Relaxed surfaces of GeSn7Ga16O40 (Pmm2)

Miller indices refer to the conventional cell with roughly a = 10.2 Å, b = 7.4 Å, c = 9.9 Å. A slab's termination, or an adsorbate's site, needn't be the most stable one. Unless it was free, the lattice is the bulk crystal's, which may come from another functional.

A (021) slab (48 Ga, 3 Ge, 120 O and 21 Sn atoms), relaxed in r2SCAN with the first 64 atoms held:
192
Lattice="10.219 0 0 0 21.2321 0 0 0 23.3835" pbc="T T F"
O 1.8 1.413 10.613
O 8.419 1.413 10.613
O 1.619 6.789 10.593
O 8.6 6.789 10.593
O 1.8 12.032 10.623
O 8.419 12.032 10.623
O 1.937 17.313 10.627
O 8.282 17.313 10.627
O 5.11 0.69 10.873
O 5.11 5.962 10.899
O 5.11 11.314 10.896
O 5.11 16.623 10.882
Sn 0 0.263 11.03
Sn 0 5.571 11.044
Sn 0 10.889 11.054
Ge 0 16.05 11.094
Ga 3.177 5.036 11.242
Ga 7.042 5.036 11.242
Ga 3.133 10.393 11.238
Ga 7.086 10.393 11.238
Ga 3.088 15.768 11.199
Ga 7.131 15.768 11.199
Ga 3.133 21 11.213
Ga 7.086 21 11.213
O 1.426 4.274 11.523
O 8.793 4.274 11.523
O 1.344 14.939 11.505
O 8.875 14.939 11.505
O 1.407 20.171 11.468
O 8.812 20.171 11.468
O 1.407 9.597 11.583
O 8.812 9.597 11.583
O 3.692 8.687 11.797
O 6.527 8.687 11.797
O 3.663 14.065 11.829
O 6.556 14.065 11.829
O 3.707 3.366 11.859
O 6.512 3.366 11.859
O 3.692 19.34 11.898
O 6.527 19.34 11.898
Ga 1.948 13.232 12.136
Ga 8.271 13.232 12.136
Ga 1.958 18.485 12.133
Ga 8.261 18.485 12.133
Ga 1.967 2.576 12.151
Ga 8.252 2.576 12.151
Ga 1.958 7.885 12.175
Ga 8.261 7.885 12.175
Sn 5.11 2.054 12.344
Sn 5.11 7.402 12.316
Sn 5.11 12.763 12.31
Sn 5.11 18.027 12.34
O 0 17.365 12.365
O 0 1.657 12.491
O 0 12.335 12.468
O 3.287 6.26 12.701
O 6.932 6.26 12.701
O 0 6.883 12.728
O 3.312 11.6 12.74
O 6.907 11.6 12.74
O 3.284 0.949 12.753
O 6.935 0.949 12.753
O 3.287 16.909 12.79
O 6.932 16.909 12.79
O 1.658 5.105 7.184
O 8.561 5.105 7.184
O 1.816 10.468 7.161
O 8.403 10.468 7.161
O 1.808 21.108 7.153
O 8.411 21.108 7.153
O 1.741 15.844 7.261
O 8.478 15.844 7.261
O 5.11 15.061 7.449
O 5.11 4.461 7.532
O 5.11 9.731 7.509
O 5.11 20.415 7.472
Sn 0 9.505 7.581
Sn 0 20.134 7.591
Sn 0 14.847 7.733
Ge 0 4.154 7.765
Ga 3.075 3.807 7.883
Ga 7.144 3.807 7.883
O 1.398 8.116 7.92
O 8.821 8.116 7.92
Ga 3.158 9.067 7.877
Ga 7.061 9.067 7.877
Ga 3.185 14.377 7.883
Ga 7.034 14.377 7.883
Ga 3.178 19.72 7.871
Ga 7.041 19.72 7.871
O 1.423 13.45 7.958
O 8.796 13.45 7.958
O 1.41 18.783 8.015
O 8.809 18.783 8.015
O 1.303 2.886 8.054
O 8.916 2.886 8.054
O 3.631 2.039 8.238
O 6.588 2.039 8.238
O 3.69 17.942 8.245
O 6.529 17.942 8.245
O 3.651 7.294 8.272
O 6.568 7.294 8.272
O 3.684 12.602 8.262
O 6.535 12.602 8.262
Ga 1.915 1.187 8.63
Ga 8.304 1.187 8.63
Ga 1.895 6.45 8.625
Ga 8.324 6.45 8.625
Ga 1.956 11.772 8.633
Ga 8.263 11.772 8.633
Ga 1.977 17.128 8.697
Ga 8.242 17.128 8.697
Sn 5.11 0.756 8.771
Sn 5.11 6.021 8.799
Sn 5.11 11.298 8.806
Sn 5.11 16.623 8.784
O 0 0.334 9.015
O 0 5.447 9.031
O 0 10.917 9.033
O 3.212 4.994 9.348
O 7.007 4.994 9.348
O 3.253 10.261 9.34
O 6.966 10.261 9.34
O 3.318 15.552 9.322
O 6.901 15.552 9.322
O 0 16.186 9.299
O 3.282 20.912 9.321
O 6.937 20.912 9.321
O 1.827 2.728 14.044
O 8.392 2.728 14.044
O 2.016 8.019 14.019
O 8.203 8.019 14.019
O 1.831 13.328 14.038
O 8.388 13.328 14.038
O 1.697 18.666 13.988
O 8.522 18.666 13.988
O 5.11 7.357 14.337
O 5.11 12.695 14.326
O 5.11 2.051 14.356
O 5.11 17.944 14.359
Sn 0 1.675 14.583
Ge 0 6.825 14.585
Sn 0 12.263 14.57
Sn 0 17.551 14.551
Ga 3.142 6.567 14.713
Ga 7.077 6.567 14.713
Ga 3.158 11.805 14.717
Ga 7.061 11.805 14.717
Ga 3.168 17.087 14.742
Ga 7.051 17.087 14.742
Ga 3.15 1.213 14.757
Ga 7.069 1.213 14.757
O 1.425 0.376 15.136
O 8.794 0.376 15.136
O 1.365 5.743 15.072
O 8.854 5.743 15.072
O 1.423 10.944 15.1
O 8.796 10.944 15.1
O 1.437 16.267 15.101
O 8.782 16.267 15.101
O 3.662 4.884 15.371
O 6.557 4.884 15.371
Ga 1.975 9.173 15.442
Ga 8.244 9.173 15.442
O 3.714 10.153 15.391
O 6.505 10.153 15.391
O 3.687 20.77 15.405
O 6.532 20.77 15.405
Ga 1.915 3.948 15.475
Ga 8.304 3.948 15.475
Ga 1.939 14.493 15.519
Ga 8.28 14.493 15.519
O 3.7 15.444 15.468
O 6.519 15.444 15.468
Ga 1.892 19.81 15.488
Ga 8.327 19.81 15.488
O 0 8.317 15.633
Sn 5.11 3.52 15.748
Sn 5.11 19.408 15.738
Sn 5.11 8.778 15.795
Sn 5.11 14.061 15.802
O 0 3.271 15.875
O 0 13.817 15.897
O 0 19.115 15.926
O 3.26 18.434 16.148
O 6.959 18.434 16.148
O 3.3 2.554 16.201
O 6.919 2.554 16.201
O 3.289 13.092 16.211
O 6.93 13.092 16.211
O 3.309 7.825 16.257
O 6.91 7.825 16.257

A (101) slab (32 Ga, 2 Ge, 80 O and 14 Sn atoms), relaxed in r2SCAN with the first 49 atoms held:
128
Lattice="7.3641 0 0 0 14.2678 0 0 0 28.677" pbc="T T F"
O 1.836 6.983 11.546
O 5.528 6.983 11.546
O 0 4.61 11.78
O 3.682 4.64 11.874
Ga 1.819 12.765 12.095
Ga 5.546 12.765 12.095
O 1.888 0.639 12.389
O 5.476 0.639 12.389
O 0 13.152 12.523
O 3.682 12.857 12.675
Ga 0 0.859 12.9
Ga 3.682 1.008 12.926
O 1.78 9.09 13.146
O 5.584 9.09 13.146
O 0 6.695 13.417
O 3.682 6.741 13.424
Ga 1.828 7.25 13.73
Ga 5.536 7.25 13.73
O 0 2.538 13.799
O 3.682 2.631 13.832
Sn 0 4.543 13.784
Sn 3.682 4.612 13.854
O 1.648 12.152 14.272
O 5.716 12.152 14.272
O 1.829 5.148 14.405
O 5.536 5.148 14.405
O 0 0.226 14.75
O 3.682 0.321 14.729
Sn 3.682 12.603 14.734
Ga 1.819 9.96 14.828
Ga 5.546 9.96 14.828
Ge 0 12.705 14.839
O 3.682 10.537 14.935
O 0 10.378 15.226
O 1.895 8.101 15.405
O 5.469 8.101 15.405
Ga 0 1.929 15.631
Ga 3.682 1.972 15.649
O 0 4.12 15.926
O 3.682 4.126 15.972
O 1.836 2.242 16.165
O 5.528 2.242 16.165
Ga 1.828 4.418 16.489
Ga 5.536 4.418 16.489
O 0 12.569 16.625
O 3.682 12.546 16.72
O 1.888 10.199 16.977
O 5.476 10.199 16.977
Ga 0 10.703 17.21
O 1.615 5.347 7.301
O 5.749 5.347 7.301
O 3.682 7.814 7.418
O 3.682 3.817 7.481
O 0 7.747 7.544
Sn 3.682 5.884 7.662
Ge 0 6.027 7.822
Ga 1.861 3.226 7.888
Ga 5.503 3.226 7.888
O 2.013 1.393 8.1
O 5.352 1.393 8.1
O 0 3.447 8.116
Ga 0 9.223 8.612
Ga 3.682 9.23 8.57
O 0 11.21 8.725
O 3.682 11.211 8.723
O 1.849 9.478 9.06
O 5.515 9.478 9.06
Ga 1.844 11.599 9.351
Ga 5.52 11.599 9.351
O 3.682 5.617 9.609
O 0 5.697 9.563
O 1.915 3.384 9.86
O 5.449 3.384 9.86
Sn 1.862 1.066 10.031
Sn 5.502 1.066 10.031
Ga 0 3.777 10.08
O 1.882 13.333 10.158
O 5.482 13.333 10.158
Ga 3.682 3.757 10.31
O 0 8.543 10.595
O 3.682 8.534 10.622
O 0 1.661 10.691
O 3.682 1.676 10.782
Sn 1.837 9.108 11.184
Sn 5.527 9.108 11.184
O 1.807 11.09 11.198
O 5.557 11.09 11.198
Ga 0 6.461 11.265
Ga 3.682 6.476 11.268
Ga 3.682 10.72 17.308
O 1.815 6.094 17.364
O 5.549 6.094 17.364
Sn 1.841 8.078 17.365
Sn 5.523 8.078 17.365
O 0 1.218 17.793
O 3.682 1.223 17.826
O 0 8.681 17.915
O 3.682 8.609 17.979
Ga 0 13.398 18.282
O 1.83 3.848 18.39
O 5.534 3.848 18.39
Ga 3.682 13.383 18.378
Sn 1.838 1.849 18.473
Sn 5.526 1.849 18.473
O 1.823 13.8 18.671
O 5.541 13.8 18.671
O 0 11.543 18.884
O 3.682 11.516 18.967
Ga 1.831 5.592 19.212
Ga 5.533 5.592 19.212
O 1.825 7.691 19.489
O 5.539 7.691 19.489
O 3.682 5.963 19.824
O 0 5.952 19.853
Ga 3.682 7.941 19.964
Ga 0 7.951 19.984
O 1.82 1.566 20.419
O 5.544 1.566 20.419
O 3.682 13.53 20.635
Ga 1.832 14.014 20.645
Ga 5.532 14.014 20.645
O 0 13.498 20.731
Sn 0 11.323 20.86
Sn 3.682 11.279 20.918
O 3.682 9.336 21.119
O 0 9.385 21.089
O 1.849 11.922 21.457
O 5.515 11.922 21.457

A (010) slab (32 Ga, 2 Ge, 80 O and 14 Sn atoms), relaxed in r2SCAN with the first 64 atoms held:
128
Lattice="9.9571 0 0 0 10.219 0 0 0 27.221" pbc="T T F"
O 2.253 0 10.822
Ge 8.248 0 10.822
O 9.433 1.344 10.822
Ga 1.295 1.948 10.822
O 6.901 1.937 10.822
Ga 8.549 3.088 10.822
O 3.036 3.312 10.822
O 0.408 3.663 10.822
Sn 1.796 5.11 10.822
O 7.637 5.11 10.822
O 0.408 6.556 10.822
O 3.036 6.907 10.822
Ga 8.549 7.131 10.822
Ga 1.295 8.271 10.822
O 6.901 8.282 10.822
O 9.433 8.875 10.822
O 7.456 0 12.47
Sn 3.118 0 12.65
O 4.513 1.407 12.602
Ga 6.324 1.958 12.641
Ga 3.647 3.133 12.65
Ga 3.647 7.086 12.65
Ga 6.324 8.261 12.641
O 4.513 8.812 12.602
O 1.896 1.8 12.658
O 8.03 3.287 12.71
O 5.441 3.692 12.717
O 2.664 5.11 12.651
Sn 6.826 5.11 12.676
O 5.441 6.527 12.717
O 8.03 6.932 12.71
O 1.896 8.419 12.658
O 2.318 0 14.504
Sn 8.102 0 14.504
O 9.485 1.426 14.504
O 6.804 1.619 14.504
Ga 1.338 1.967 14.504
Ga 8.673 3.177 14.504
O 3.073 3.284 14.504
O 0.496 3.707 14.504
Sn 1.895 5.11 14.504
O 7.685 5.11 14.504
O 0.496 6.512 14.504
O 3.073 6.935 14.504
Ga 8.673 7.042 14.504
Ga 1.338 8.252 14.504
O 6.804 8.6 14.504
O 9.485 8.793 14.504
O 8.03 3.287 16.298
O 5.441 3.692 16.291
Sn 6.826 5.11 16.332
O 5.441 6.527 16.291
O 8.03 6.932 16.298
Sn 3.118 0 16.358
O 4.513 1.407 16.406
O 1.896 1.8 16.35
Ga 6.324 1.958 16.368
Ga 3.647 3.133 16.358
O 2.664 5.11 16.358
Ga 3.647 7.086 16.358
Ga 6.324 8.261 16.368
O 1.896 8.419 16.35
O 4.513 8.812 16.406
O 7.456 0 16.538
O 9.526 1.435 6.924
O 0.408 3.685 6.85
O 0.408 6.534 6.85
O 9.526 8.785 6.924
O 7.78 5.11 7.035
O 2.14 0 7.072
O 2.884 3.294 7.093
Sn 1.813 5.11 7.117
O 2.884 6.925 7.093
O 7.035 1.741 7.207
Ga 1.372 1.93 7.194
Ga 8.576 3.194 7.202
Ga 8.576 7.025 7.202
Ga 1.372 8.289 7.194
O 7.035 8.478 7.207
Sn 8.148 0 7.282
Sn 3.064 0 8.899
O 4.475 1.42 8.944
Ga 3.616 3.164 8.937
O 5.438 3.704 8.885
Sn 6.871 5.11 8.884
O 5.438 6.515 8.885
Ga 3.616 7.055 8.937
O 4.475 8.799 8.944
O 1.854 1.811 9.007
Ga 6.293 1.98 8.997
O 8.092 3.347 8.988
O 2.605 5.11 8.97
O 8.092 6.872 8.988
Ga 6.293 8.239 8.997
O 1.854 8.408 9.007
O 7.456 0 9.206
O 6.885 2.027 18.136
O 6.885 8.192 18.136
O 2.281 0 18.209
Ge 8.232 0 18.231
Ga 1.319 1.934 18.25
Ga 8.546 3.133 18.24
O 3.052 3.295 18.158
O 7.631 5.11 18.192
O 3.052 6.924 18.158
Ga 8.546 7.086 18.24
Ga 1.319 8.285 18.25
O 9.417 1.356 18.284
O 0.431 3.653 18.275
Sn 1.834 5.11 18.271
O 0.431 6.566 18.275
O 9.417 8.863 18.284
O 7.235 0 19.755
Ga 6.377 1.963 19.894
Ga 6.377 8.256 19.894
Sn 3.194 0 20.02
Ga 3.589 3.198 19.955
Sn 6.801 5.11 20.049
Ga 3.589 7.022 19.955
O 2.113 1.806 20.088
O 7.869 3.315 20.143
O 2.783 5.11 20.082
O 7.869 6.904 20.143
O 2.113 8.413 20.088
O 4.615 1.413 20.237
O 5.367 3.7 20.245
O 5.367 6.519 20.245
O 4.615 8.806 20.237

A (001) slab (32 Ga, 2 Ge, 80 O and 14 Sn atoms), relaxed in r2SCAN with the first 64 atoms held:
128
Lattice="7.3641 0 0 0 10.219 0 0 0 33.3138" pbc="T T F"
O 1.895 3.692 12.173
O 5.469 3.692 12.173
O 1.895 6.527 12.173
O 5.469 6.527 12.173
Ga 1.819 1.958 13.057
Ga 5.546 1.958 13.057
Ga 1.819 8.261 13.057
Ga 5.546 8.261 13.057
O 3.682 1.619 13.536
O 3.682 8.6 13.536
O 0 1.937 13.633
Sn 1.854 5.11 13.558
Sn 5.51 5.11 13.558
O 0 8.282 13.633
O 1.648 0 14.188
O 5.716 0 14.188
O 0 5.11 14.369
O 3.682 5.11 14.417
Sn 3.682 0 14.834
O 1.888 3.287 14.763
O 5.476 3.287 14.763
O 1.888 6.932 14.763
O 5.476 6.932 14.763
Ge 0 0 14.98
Ga 0 3.088 15.281
Ga 0 7.131 15.281
Ga 3.682 3.177 15.405
Ga 3.682 7.042 15.405
O 0 1.344 16.165
O 3.682 1.426 16.217
O 3.682 8.793 16.217
O 0 8.875 16.165
O 0 3.663 17.097
O 0 6.556 17.097
O 3.682 3.707 17.186
O 3.682 6.512 17.186
Ga 0 1.948 17.984
Ga 3.682 1.967 18.027
Ga 0 8.271 17.984
Ga 3.682 8.252 18.027
Sn 0 5.11 18.485
O 1.836 1.8 18.585
O 5.528 1.8 18.585
Sn 3.682 5.11 18.584
O 1.836 8.419 18.585
O 5.528 8.419 18.585
O 0 0 18.942
O 3.682 0 19.007
O 1.829 5.11 19.354
O 5.536 5.11 19.354
O 0 3.312 19.725
O 0 6.907 19.725
Sn 1.828 0 19.808
Sn 5.536 0 19.808
O 3.682 3.284 19.762
O 3.682 6.935 19.762
Ga 1.828 3.133 20.336
Ga 5.536 3.133 20.336
Ga 1.828 7.086 20.336
Ga 5.536 7.086 20.336
O 1.78 1.407 21.202
O 5.584 1.407 21.202
O 1.78 8.812 21.202
O 5.584 8.812 21.202
O 3.682 6.467 7.039
O 3.682 3.384 7.1
O 0 3.778 7.05
O 0 6.845 7.1
Ga 0 2.367 8.144
Ga 3.682 7.885 8.129
Ga 3.682 2.029 8.273
Sn 3.682 4.958 8.271
Sn 0 5.284 8.29
Ga 0 8.214 8.255
O 1.987 8.53 8.525
O 5.377 8.53 8.525
O 1.695 1.738 8.559
O 5.669 1.738 8.559
O 3.682 0.334 9.134
O 0 9.924 9.08
O 1.851 5.131 9.266
O 5.513 5.131 9.266
Sn 1.833 0.003 9.835
Sn 5.531 0.003 9.835
O 3.682 3.258 9.812
O 0 3.399 9.829
O 3.682 6.897 9.817
O 0 6.968 9.808
Ga 1.811 3.201 10.387
Ga 5.553 3.201 10.387
Ga 1.875 7.013 10.385
Ga 5.49 7.013 10.385
O 1.745 1.434 11.229
O 5.619 1.434 11.229
O 1.842 8.786 11.223
O 5.522 8.786 11.223
O 1.853 3.687 22.144
O 5.511 3.687 22.144
O 1.958 6.561 22.185
O 5.407 6.561 22.185
Ga 1.799 1.94 22.979
Ga 5.565 1.94 22.979
Ga 1.836 8.354 23.005
Ga 5.529 8.354 23.005
O 0 1.781 23.435
O 0 8.173 23.519
O 3.682 1.664 23.55
Sn 1.855 5.098 23.554
Sn 5.51 5.098 23.554
O 3.682 8.539 23.611
O 1.658 10.054 24.221
O 5.706 10.054 24.221
O 3.682 4.686 24.279
O 0 5.34 24.284
O 1.704 3.256 24.782
O 5.661 3.256 24.782
O 2.001 6.717 24.915
O 5.363 6.717 24.915
Sn 3.682 0.041 25.084
Ga 3.682 2.98 25.098
Ga 0 7.083 25.087
Ge 0 9.928 25.141
Ga 0 2.582 25.16
Ga 3.682 7.389 25.289
O 0 1.109 26.183
O 0 8.523 26.181
O 3.682 1.618 26.256
O 3.682 8.8 26.376
